Relaxed point defects in SiC (P63mc)

Each is one defect in a periodic cell, named by the atoms that it adds and removes. Nearby atoms may have rearranged, and its site needn't be the most stable one. Unless it was free, the lattice is the bulk crystal's, which may come from another functional.

One interstitial C atom (C73Si72, charge +3, atomic moments summing to 0.6 μB), loosely relaxed in r2SCAN:
145
Lattice="9.237 0 0 4.6185 7.9995 0 0 0 20.1367" pbc="T T T"
Si 7.68 2.661 -0.001
Si 6.146 5.319 0
Si 13.783 7.955 0.046
C 2.116 1.219 1.05
C 2.912 0.125 1.815
C 1.563 2.457 1.814
C 6.131 0.011 1.874
C 4.646 2.683 1.893
C 7.701 2.669 1.887
C 3.074 5.305 1.875
C 6.162 5.334 1.887
C 9.223 5.325 1.867
C 13.777 7.955 1.918
Si 6.176 1.785 2.54
Si 7.687 4.438 2.542
Si 4.632 4.458 2.541
Si 10.793 4.485 2.53
Si 9.279 7.107 2.53
Si 9.158 1.718 2.565
Si 6.066 7.072 2.565
Si 12.265 7.083 2.553
Si 3.217 1.858 2.666
C 6.158 1.779 4.409
C 9.233 1.771 4.416
C 4.618 4.448 4.409
C 7.695 4.445 4.408
C 10.772 4.412 4.383
C 6.148 7.114 4.415
C 9.205 7.126 4.383
C 12.295 7.101 4.415
C 3.083 1.783 4.461
Si 10.765 6.219 5.043
Si 1.528 0.885 5.074
Si 4.639 0.893 5.081
Si 7.689 0.884 5.066
Si 9.225 3.55 5.06
Si 3.09 3.576 5.081
Si 6.161 3.56 5.064
Si 4.608 6.222 5.066
Si 7.685 6.219 5.06
C 1.546 0.897 6.941
C 4.629 0.894 6.945
C 7.704 0.895 6.937
C 3.086 3.569 6.945
C 6.165 3.563 6.938
C 9.244 3.562 6.934
C 4.623 6.231 6.937
C 7.703 6.231 6.933
C 10.772 6.223 6.921
Si 3.083 1.783 7.576
Si 6.167 1.785 7.577
Si 9.24 1.783 7.574
Si 7.701 4.45 7.572
Si 10.776 4.448 7.575
Si 4.627 4.454 7.577
Si 6.161 7.116 7.574
Si 9.238 7.113 7.575
Si 12.317 7.114 7.566
C 9.244 1.785 9.449
C 7.706 4.451 9.449
C 6.165 7.117 9.448
C 12.319 7.115 9.443
C 3.087 1.785 9.451
C 6.164 1.784 9.451
C 4.625 4.45 9.451
C 10.783 4.452 9.45
C 9.245 7.117 9.45
Si 0.003 0.003 10.069
Si 3.083 0.004 10.075
Si 6.164 0.005 10.075
Si 1.544 2.671 10.075
Si 4.624 2.671 10.076
Si 7.702 2.671 10.073
Si 3.085 5.339 10.074
Si 6.162 5.337 10.073
Si 9.241 5.337 10.077
C 0.005 0.003 11.958
C 3.085 0.004 11.963
C 6.163 0.003 11.962
C 1.546 2.67 11.963
C 4.622 2.669 11.962
C 7.702 2.67 11.96
C 3.084 5.337 11.962
C 6.163 5.336 11.96
C 9.242 5.336 11.965
Si 1.541 0.889 12.568
Si 4.623 0.89 12.574
Si 7.701 0.89 12.572
Si 3.083 3.558 12.574
Si 6.159 3.555 12.571
Si 9.238 3.554 12.573
Si 4.622 6.223 12.572
Si 7.698 6.222 12.572
Si 10.78 6.223 12.574
C 1.545 0.89 14.475
C 4.624 0.888 14.474
C 7.703 0.888 14.474
C 3.082 3.558 14.474
C 6.158 3.553 14.465
C 9.239 3.554 14.474
C 4.622 6.224 14.474
C 7.699 6.221 14.474
C 10.78 6.222 14.47
Si 3.087 1.78 15.066
Si 6.163 1.778 15.081
Si 9.237 1.775 15.072
Si 4.623 4.444 15.081
Si 7.691 4.437 15.075
Si 10.775 4.445 15.079
Si 6.158 7.108 15.072
Si 9.239 7.105 15.079
Si 12.315 7.108 15.083
C 3.098 1.785 16.998
C 6.169 1.775 16.988
C 9.245 1.774 17.018
C 4.625 4.45 16.988
C 7.688 4.435 16.981
C 10.775 4.441 16.989
C 6.162 7.113 17.018
C 9.237 7.105 16.988
C 12.316 7.107 16.992
Si 1.567 0.901 17.47
Si 4.646 0.884 17.577
Si 7.699 0.877 17.605
Si 3.091 3.577 17.577
Si 6.155 3.55 17.602
Si 9.23 3.57 17.574
Si 4.611 6.223 17.605
Si 7.709 6.204 17.574
Si 10.78 6.221 17.593
C 4.645 0.886 19.483
C 7.702 0.888 19.504
C 6.149 3.548 19.508
C 3.091 3.577 19.483
C 9.201 3.571 19.483
C 4.622 6.221 19.504
C 7.695 6.179 19.483
C 10.776 6.219 19.499
C 1.564 0.901 19.79
Si 10.76 2.816 20.006
Si 7.821 7.908 20.005
Si 4.616 2.664 20.131
Si 9.246 5.336 20.114
Si 12.321 5.349 20.12
Si 10.794 7.995 20.119
